Relaxed structures from a DFT study of Mn on Mo's site at the 1/2⟨111⟩ edge dislocation in Mo (Im-3m)

They can include metastable forms and reference structures, such as a clean host or a free molecule. Learned potentials proposed many of the starting structures, and made any amorphous part.

The defect in the dipole's cell (MnMo608, net moment 0.8 μB), relaxed in PBEsol with the first 428 atoms held:
609
Lattice="39.4671 0 0 0.48 30.9928 -2.5555 0 0 7.6665" pbc="T T T"
Mo 0.737 15.525 -1.279
Mo 19.166 15.548 -1.276
Mo 3.352 15.666 -1.283
Mo 16.553 15.688 -1.271
Mo 5.978 15.79 -1.285
Mo 13.926 15.808 -1.269
Mo 8.623 15.868 -1.281
Mo 11.278 15.875 -1.274
Mo 3.249 20.169 -1.292
Mo 16.651 20.191 -1.264
Mo 5.921 20.255 -1.288
Mo 8.605 20.305 -1.281
Mo 11.294 20.31 -1.274
Mo 13.979 20.27 -1.267
Mo 19.516 24.539 -1.283
Mo 39.84 24.508 -1.276
Mo 3.116 24.606 -1.279
Mo 16.776 24.633 -1.279
Mo 5.853 24.684 -1.278
Mo 8.585 24.732 -1.278
Mo 11.314 24.739 -1.277
Mo 14.043 24.704 -1.277
Mo 22.545 28.731 -1.287
Mo 36.798 28.696 -1.271
Mo 39.632 28.833 -1.274
Mo 19.711 28.874 -1.284
Mo 2.982 28.958 -1.275
Mo 16.897 29.002 -1.282
Mo 5.782 29.067 -1.276
Mo 8.563 29.141 -1.276
Mo 14.105 29.103 -1.283
Mo 11.332 29.156 -1.281
Mo 7.921 9.15 -0.061
Mo 0.536 0.027 -0.001
Mo 17.433 0.123 -0.001
Mo 3.369 0.162 -0.002
Mo 6.193 0.287 -0.003
Mo 14.602 0.259 -0.001
Mo 8.998 0.365 -0.001
Mo 11.792 0.355 -0.001
Mo 26 4.092 0.002
Mo 28.751 4.053 -0.001
Mo 31.499 4.063 -0.003
Mo 34.255 4.121 -0.004
Mo 23.237 4.174 0.003
Mo 37.024 4.211 -0.005
Mo 0.342 4.321 -0.009
Mo 20.457 4.281 0.006
Mo 3.151 4.448 -0.015
Mo 17.654 4.41 0.012
Mo 6.005 4.602 -0.018
Mo 14.806 4.567 0.015
Mo 11.882 4.737 0
Mo 8.942 4.756 -0.001
Mo 26.061 8.509 -0.007
Mo 28.769 8.474 -0.003
Mo 31.477 8.481 0.001
Mo 34.185 8.527 0.005
Mo 23.36 8.578 -0.009
Mo 36.887 8.604 0.007
Mo 20.668 8.673 -0.008
Mo 39.581 8.703 0.005
Mo 2.783 8.817 0
Mo 17.996 8.785 -0.003
Mo 15.368 8.926 0.015
Mo 5.402 8.957 -0.021
Mo 10.372 9.237 0.008
Mo 20.845 13.179 -0.012
Mo 39.395 13.207 0.009
Mo 2.541 13.349 0.006
Mo 18.233 13.32 -0.008
Mo 5.145 13.5 0.004
Mo 15.631 13.474 -0.004
Mo 7.76 13.626 0.002
Mo 13.021 13.609 -0.001
Mo 10.391 13.67 0
Mo 2.426 17.883 -0.013
Mo 18.353 17.864 0.012
Mo 5.066 17.995 -0.012
Mo 15.719 17.981 0.014
Mo 7.724 18.072 -0.007
Mo 10.396 18.096 0.002
Mo 13.065 18.064 0.01
Mo 2.286 22.367 -0.008
Mo 15.813 22.448 0.007
Mo 18.508 22.36 0.006
Mo 4.986 22.452 -0.007
Mo 7.693 22.509 -0.004
Mo 10.401 22.529 0.001
Mo 13.109 22.507 0.004
Mo 21.483 26.634 -0.013
Mo 38.8 26.642 0.008
Mo 2.124 26.756 0.004
Mo 18.688 26.756 -0.007
Mo 4.898 26.854 0.002
Mo 7.657 26.924 0.001
Mo 10.407 26.95 0
Mo 13.156 26.926 -0.003
Mo 15.914 26.857 -0.004
Mo 30.145 30.628 -0.002
Mo 27.348 30.669 -0.003
Mo 32.944 30.681 0
Mo 24.531 30.783 -0.001
Mo 35.763 30.797 -0.001
Mo 21.696 30.924 -0.001
Mo 38.594 30.931 -0.001
Mo 12.836 9.119 0.058
Mo 4.847 6.682 1.25
Mo 7.726 6.818 1.226
Mo 30.587 1.847 1.276
Mo 25.041 1.926 1.281
Mo 27.819 1.855 1.279
Mo 33.362 1.905 1.274
Mo 22.242 2.038 1.281
Mo 36.157 2.006 1.274
Mo 38.969 2.127 1.272
Mo 19.421 2.17 1.283
Mo 2.33 2.26 1.269
Mo 16.58 2.319 1.285
Mo 5.179 2.408 1.269
Mo 8.033 2.543 1.271
Mo 13.721 2.477 1.281
Mo 10.875 2.571 1.279
Mo 25.12 6.316 1.276
Mo 27.85 6.268 1.276
Mo 30.578 6.262 1.276
Mo 33.309 6.298 1.277
Mo 22.385 6.396 1.278
Mo 36.044 6.367 1.277
Mo 19.643 6.496 1.283
Mo 38.785 6.46 1.275
Mo 2.066 6.567 1.267
Mo 16.886 6.612 1.296
Mo 14.068 6.742 1.31
Mo 11.056 6.852 1.3
Mo 22.534 10.842 1.262
Mo 38.594 10.906 1.29
Mo 1.764 11.03 1.288
Mo 19.887 10.957 1.265
Mo 17.268 11.093 1.27
Mo 4.369 11.178 1.281
Mo 14.681 11.264 1.281
Mo 6.945 11.353 1.271
Mo 12.107 11.42 1.286
Mo 9.524 11.462 1.274
Mo 1.608 15.573 1.275
Mo 17.425 15.642 1.284
Mo 4.225 15.71 1.271
Mo 6.857 15.822 1.271
Mo 14.804 15.772 1.287
Mo 9.509 15.879 1.276
Mo 12.163 15.86 1.284
Mo 1.477 20.097 1.264
Mo 4.138 20.201 1.263
Mo 14.872 20.248 1.29
Mo 17.538 20.157 1.291
Mo 6.814 20.276 1.27
Mo 9.502 20.311 1.276
Mo 12.19 20.302 1.284
Mo 1.288 24.542 1.279
Mo 4.029 24.635 1.277
Mo 17.689 24.604 1.276
Mo 6.765 24.704 1.276
Mo 9.495 24.739 1.278
Mo 12.223 24.732 1.278
Mo 14.953 24.684 1.278
Mo 23.495 28.68 1.269
Mo 37.745 28.743 1.284
Mo 20.653 28.828 1.27
Mo 1.106 28.876 1.282
Mo 3.917 28.997 1.28
Mo 17.833 28.961 1.272
Mo 6.712 29.097 1.28
Mo 12.255 29.145 1.275
Mo 15.033 29.074 1.272
Mo 9.486 29.154 1.278
Mo 37.95 4.246 2.55
Mo 1.275 4.361 2.545
Mo 4.096 4.495 2.539
Mo 6.971 4.659 2.537
Mo 26.964 8.493 2.55
Mo 21.564 8.639 2.547
Mo 24.26 8.552 2.547
Mo 6.254 9.014 2.521
Mo 8.748 9.203 2.507
Mo 19.102 13.271 2.546
Mo 3.303 17.923 2.542
Mo 5.95 18.025 2.544
Mo 3.185 22.398 2.547
Mo 5.887 22.475 2.549
Mo 19.617 26.718 2.547
Mo 1.48 0.072 2.554
Mo 18.378 0.075 2.554
Mo 4.312 0.206 2.554
Mo 15.544 0.216 2.554
Mo 7.13 0.321 2.553
Mo 12.727 0.331 2.556
Mo 9.93 0.373 2.554
Mo 24.16 4.143 2.558
Mo 26.917 4.074 2.557
Mo 29.666 4.051 2.554
Mo 32.417 4.078 2.552
Mo 35.176 4.148 2.552
Mo 21.386 4.243 2.561
Mo 18.592 4.365 2.566
Mo 15.761 4.51 2.57
Mo 12.871 4.684 2.567
Mo 9.923 4.78 2.555
Mo 29.671 8.472 2.554
Mo 32.38 8.492 2.558
Mo 35.087 8.55 2.561
Mo 37.787 8.635 2.562
Mo 1.008 8.739 2.56
Mo 18.882 8.746 2.551
Mo 3.665 8.86 2.552
Mo 16.235 8.876 2.562
Mo 13.665 9.045 2.599
Mo 11.18 9.222 2.593
Mo 0.801 13.253 2.564
Mo 3.409 13.399 2.561
Mo 16.498 13.422 2.551
Mo 6.015 13.547 2.559
Mo 13.892 13.569 2.553
Mo 8.635 13.652 2.557
Mo 11.269 13.661 2.556
Mo 16.6 17.945 2.569
Mo 13.952 18.041 2.567
Mo 8.614 18.086 2.55
Mo 11.287 18.092 2.56
Mo 16.712 22.421 2.562
Mo 8.596 22.52 2.553
Mo 11.304 22.526 2.557
Mo 14.012 22.491 2.56
Mo 39.732 26.682 2.562
Mo 3.05 26.791 2.558
Mo 16.837 26.826 2.55
Mo 5.819 26.882 2.557
Mo 8.574 26.938 2.556
Mo 11.323 26.948 2.554
Mo 14.074 26.907 2.552
Mo 28.282 30.645 2.554
Mo 31.076 30.636 2.555
Mo 25.472 30.74 2.554
Mo 33.881 30.716 2.556
Mo 36.706 30.841 2.555
Mo 22.642 30.876 2.555
Mo 39.539 30.976 2.555
Mo 28.742 1.844 3.833
Mo 25.969 1.896 3.836
Mo 31.511 1.86 3.83
Mo 34.292 1.935 3.829
Mo 23.177 1.997 3.836
Mo 37.092 2.045 3.829
Mo 20.364 2.124 3.837
Mo 0.443 2.17 3.827
Mo 3.277 2.308 3.824
Mo 17.53 2.267 3.84
Mo 14.674 2.425 3.839
Mo 6.132 2.458 3.825
Mo 8.98 2.568 3.826
Mo 11.822 2.555 3.837
Mo 26.031 6.296 3.831
Mo 28.759 6.262 3.831
Mo 31.488 6.269 3.831
Mo 34.22 6.318 3.832
Mo 23.297 6.366 3.832
Mo 36.957 6.397 3.832
Mo 0.233 6.494 3.828
Mo 20.558 6.461 3.835
Mo 2.987 6.605 3.816
Mo 17.809 6.572 3.845
Mo 5.788 6.724 3.801
Mo 8.73 6.847 3.791
Mo 36.823 10.834 3.845
Mo 20.767 10.916 3.819
Mo 39.476 10.945 3.845
Mo 18.138 11.045 3.824
Mo 2.636 11.076 3.842
Mo 5.231 11.236 3.833
Mo 15.54 11.203 3.832
Mo 7.805 11.399 3.826
Mo 12.967 11.376 3.841
Mo 10.387 11.468 3.835
Mo 2.48 15.62 3.828
Mo 18.296 15.595 3.837
Mo 15.679 15.732 3.841
Mo 5.101 15.752 3.825
Mo 7.739 15.848 3.828
Mo 13.045 15.837 3.841
Mo 10.394 15.881 3.835
Mo 2.362 20.134 3.819
Mo 18.423 20.121 3.846
Mo 5.028 20.23 3.821
Mo 15.762 20.221 3.846
Mo 7.709 20.293 3.827
Mo 10.398 20.313 3.834
Mo 13.085 20.288 3.841
Mo 2.202 24.575 3.833
Mo 18.602 24.572 3.83
Mo 4.942 24.661 3.832
Mo 7.675 24.72 3.832
Mo 10.405 24.741 3.833
Mo 13.133 24.72 3.833
Mo 15.864 24.66 3.832
Mo 35.848 28.646 3.84
Mo 21.598 28.781 3.825
Mo 38.689 28.789 3.839
Mo 2.045 28.918 3.836
Mo 18.771 28.919 3.827
Mo 4.851 29.034 3.835
Mo 15.964 29.04 3.828
Mo 7.638 29.122 3.835
Mo 13.179 29.128 3.829
Mo 10.409 29.159 3.832
Mo 15.018 6.695 3.86
Mo 12.106 6.833 3.881
Mo 19.324 0.027 5.11
Mo 2.425 0.117 5.11
Mo 5.254 0.248 5.109
Mo 16.488 0.17 5.109
Mo 8.065 0.348 5.109
Mo 13.663 0.298 5.111
Mo 10.86 0.369 5.109
Mo 25.081 4.116 5.113
Mo 27.834 4.061 5.111
Mo 30.582 4.054 5.108
Mo 33.335 4.097 5.107
Mo 22.313 4.207 5.115
Mo 36.099 4.179 5.106
Mo 19.526 4.322 5.119
Mo 38.878 4.283 5.103
Mo 2.211 4.403 5.099
Mo 5.047 4.546 5.093
Mo 16.71 4.458 5.126
Mo 13.843 4.626 5.127
Mo 7.948 4.712 5.099
Mo 10.895 4.772 5.108
Mo 25.16 8.528 5.103
Mo 27.866 8.482 5.106
Mo 30.574 8.474 5.11
Mo 33.283 8.508 5.114
Mo 22.462 8.607 5.102
Mo 35.988 8.576 5.117
Mo 19.774 8.708 5.104
Mo 38.685 8.668 5.117
Mo 1.898 8.776 5.114
Mo 17.114 8.829 5.112
Mo 4.54 8.907 5.101
Mo 14.512 8.981 5.139
Mo 7.095 9.082 5.061
Mo 9.574 9.234 5.087
Mo 19.972 13.224 5.099
Mo 38.521 13.163 5.121
Mo 1.672 13.3 5.119
Mo 4.277 13.45 5.115
Mo 17.365 13.37 5.104
Mo 14.762 13.523 5.107
Mo 6.886 13.59 5.114
Mo 12.146 13.64 5.111
Mo 9.513 13.667 5.112
Mo 1.55 17.84 5.099
Mo 17.478 17.906 5.124
Mo 4.184 17.96 5.098
Mo 14.837 18.013 5.123
Mo 6.836 18.051 5.101
Mo 9.504 18.094 5.109
Mo 12.177 18.081 5.118
Mo 1.388 22.334 5.103
Mo 4.085 22.426 5.103
Mo 17.611 22.392 5.118
Mo 6.79 22.494 5.105
Mo 9.499 22.527 5.11
Mo 12.207 22.519 5.113
Mo 14.913 22.471 5.117
Mo 1.196 26.72 5.116
Mo 20.548 26.677 5.101
Mo 3.974 26.824 5.113
Mo 17.761 26.792 5.105
Mo 6.739 26.905 5.112
Mo 9.491 26.947 5.111
Mo 12.239 26.94 5.108
Mo 14.993 26.884 5.107
Mo 29.214 30.631 5.111
Mo 26.411 30.701 5.109
Mo 32.009 30.654 5.112
Mo 23.587 30.829 5.11
Mo 34.821 30.755 5.111
Mo 37.65 30.886 5.111
Mo 20.75 30.972 5.11
Mo 12.011 9.179 5.168
Mo 6.746 6.771 6.35
Mo 29.665 1.842 6.388
Mo 26.895 1.872 6.391
Mo 32.435 1.88 6.385
Mo 24.11 1.959 6.391
Mo 35.223 1.969 6.385
Mo 21.304 2.08 6.392
Mo 38.03 2.085 6.383
Mo 1.385 2.214 6.382
Mo 18.477 2.218 6.394
Mo 4.227 2.357 6.38
Mo 15.628 2.372 6.396
Mo 7.084 2.505 6.384
Mo 12.77 2.521 6.391
Mo 9.927 2.575 6.386
Mo 24.209 6.34 6.387
Mo 26.94 6.28 6.386
Mo 29.668 6.26 6.387
Mo 32.398 6.281 6.387
Mo 35.132 6.341 6.387
Mo 21.472 6.427 6.389
Mo 37.871 6.428 6.387
Mo 1.149 6.53 6.381
Mo 18.727 6.533 6.397
Mo 3.913 6.644 6.367
Mo 15.956 6.653 6.412
Mo 13.098 6.794 6.433
Mo 9.837 6.851 6.375
Mo 21.649 10.878 6.373
Mo 37.71 10.868 6.401
Mo 0.888 10.987 6.401
Mo 19.011 11 6.377
Mo 3.505 11.125 6.396
Mo 16.403 11.146 6.383
Mo 6.089 11.297 6.385
Mo 13.826 11.325 6.396
Mo 8.665 11.438 6.381
Mo 11.248 11.452 6.396
Mn 29.685 19.499 -1.281
Mo 27.14 19.618 -1.295
Mo 32.23 19.599 -1.265
Mo 24.546 19.797 -1.282
Mo 34.824 19.769 -1.276
Mo 37.427 19.928 -1.287
Mo 21.942 19.954 -1.271
Mo 0.593 20.058 -1.291
Mo 19.308 20.083 -1.266
Mo 27.977 24.152 -1.32
Mo 25.062 24.301 -1.307
Mo 22.268 24.426 -1.293
Mo 37.084 24.397 -1.263
Mo 28.255 28.441 -1.283
Mo 31.094 28.43 -1.273
Mo 33.942 28.543 -1.273
Mo 25.403 28.572 -1.285
Mo 31.341 24.138 -1.243
Mo 34.282 24.276 -1.248
Mo 28.891 21.737 -0.058
Mo 26.419 21.95 -0.05
Mo 28.786 12.914 -0.007
Mo 31.457 12.919 0.003
Mo 26.121 12.962 -0.014
Mo 34.12 12.981 0.009
Mo 23.474 13.057 -0.015
Mo 36.767 13.082 0.011
Mo 26.19 17.437 -0.006
Mo 28.81 17.357 -0.012
Mo 31.419 17.371 -0.012
Mo 34.047 17.461 -0.004
Mo 23.58 17.579 0
Mo 36.657 17.607 -0.005
Mo 20.972 17.729 0.006
Mo 39.268 17.751 -0.01
Mo 31.31 21.776 0.045
Mo 33.803 21.989 0.034
Mo 23.844 22.121 -0.012
Mo 36.401 22.142 0.003
Mo 21.194 22.253 0.002
Mo 39.061 22.263 -0.006
Mo 30.153 26.213 -0.003
Mo 27.208 26.309 -0.014
Mo 33.1 26.34 0.015
Mo 24.316 26.487 -0.016
Mo 35.977 26.507 0.014
Mo 27.981 19.577 1.238
Mo 29.025 24.132 1.248
Mo 26.01 24.253 1.244
Mo 27.882 10.701 1.271
Mo 30.571 10.692 1.277
Mo 33.257 10.728 1.284
Mo 25.201 10.754 1.264
Mo 35.934 10.803 1.289
Mo 27.91 15.143 1.271
Mo 30.561 15.13 1.276
Mo 25.272 15.232 1.266
Mo 33.208 15.19 1.281
Mo 35.842 15.296 1.284
Mo 22.649 15.359 1.269
Mo 38.461 15.432 1.28
Mo 20.037 15.5 1.276
Mo 30.537 19.54 1.267
Mo 33.111 19.649 1.288
Mo 25.401 19.734 1.267
Mo 35.693 19.826 1.274
Mo 22.811 19.906 1.281
Mo 20.188 20.042 1.288
Mo 38.304 19.973 1.267
Mo 32.342 24.175 1.323
Mo 35.225 24.318 1.303
Mo 23.191 24.385 1.257
Mo 38.005 24.435 1.287
Mo 20.431 24.502 1.271
Mo 29.201 28.426 1.274
Mo 26.357 28.519 1.273
Mo 32.04 28.456 1.282
Mo 34.895 28.593 1.284
Mo 27.009 12.941 2.544
Mo 24.355 13.022 2.541
Mo 21.72 13.136 2.542
Mo 37.526 17.656 2.548
Mo 0.674 17.796 2.545
Mo 29.696 21.754 2.546
Mo 27.241 21.874 2.491
Mo 24.71 22.072 2.535
Mo 0.489 22.299 2.549
Mo 25.274 26.429 2.54
Mo 22.423 26.587 2.541
Mo 29.677 12.908 2.552
Mo 32.346 12.935 2.561
Mo 35.004 13.011 2.565
Mo 37.645 13.121 2.566
Mo 29.681 17.339 2.553
Mo 27.06 17.397 2.551
Mo 32.303 17.383 2.555
Mo 24.447 17.527 2.554
Mo 34.92 17.506 2.553
Mo 21.843 17.68 2.56
Mo 19.229 17.82 2.565
Mo 32.14 21.848 2.619
Mo 34.661 22.045 2.576
Mo 22.081 22.213 2.555
Mo 37.284 22.186 2.555
Mo 19.407 22.326 2.561
Mo 31.131 26.237 2.555
Mo 28.199 26.253 2.553
Mo 34.066 26.398 2.57
Mo 36.923 26.554 2.568
Mo 26.094 10.732 3.821
Mo 28.778 10.693 3.828
Mo 31.467 10.699 3.834
Mo 34.151 10.749 3.842
Mo 23.422 10.81 3.818
Mo 28.796 15.133 3.829
Mo 31.448 15.136 3.834
Mo 26.152 15.201 3.825
Mo 34.09 15.218 3.84
Mo 23.522 15.314 3.823
Mo 36.717 15.34 3.838
Mo 20.907 15.453 3.83
Mo 39.332 15.479 3.834
Mo 28.832 19.549 3.838
Mo 26.26 19.672 3.82
Mo 33.97 19.707 3.841
Mo 23.677 19.853 3.834
Mo 36.559 19.879 3.828
Mo 21.065 19.999 3.842
Mo 39.18 20.016 3.821
Mo 26.988 24.197 3.79
Mo 24.122 24.344 3.808
Mo 21.348 24.465 3.823
Mo 38.923 24.472 3.839
Mo 30.148 28.423 3.835
Mo 27.307 28.475 3.828
Mo 32.989 28.495 3.836
Mo 24.449 28.625 3.825
Mo 31.389 19.563 3.867
Mo 30.249 24.132 3.852
Mo 33.328 24.228 3.868
Mo 36.158 24.358 3.854
Mo 27.897 12.923 5.102
Mo 30.567 12.912 5.112
Mo 25.237 12.99 5.097
Mo 33.235 12.954 5.119
Mo 35.887 13.044 5.122
Mo 22.595 13.095 5.096
Mo 27.943 17.381 5.118
Mo 30.551 17.352 5.118
Mo 33.175 17.42 5.113
Mo 25.318 17.481 5.111
Mo 22.712 17.63 5.114
Mo 35.788 17.557 5.107
Mo 38.397 17.704 5.103
Mo 20.102 17.775 5.119
Mo 28.07 21.798 5.056
Mo 25.57 22.016 5.078
Mo 35.523 22.094 5.122
Mo 22.965 22.169 5.107
Mo 38.17 22.226 5.107
Mo 20.302 22.29 5.115
Mo 29.182 26.22 5.113
Mo 32.126 26.285 5.121
Mo 26.237 26.368 5.094
Mo 23.367 26.539 5.095
Mo 35.027 26.456 5.126
Mo 37.863 26.599 5.122
Mo 30.493 21.726 5.155
Mo 32.96 21.92 5.163
Mo 26.988 10.714 6.379
Mo 29.674 10.69 6.386
Mo 32.362 10.711 6.393
Mo 24.311 10.78 6.374
Mo 35.043 10.774 6.399
Mo 29.678 15.129 6.385
Mo 27.031 15.17 6.38
Mo 32.328 15.161 6.392
Mo 24.396 15.271 6.378
Mo 34.967 15.255 6.395
Mo 21.778 15.405 6.382
Mo 37.589 15.386 6.393
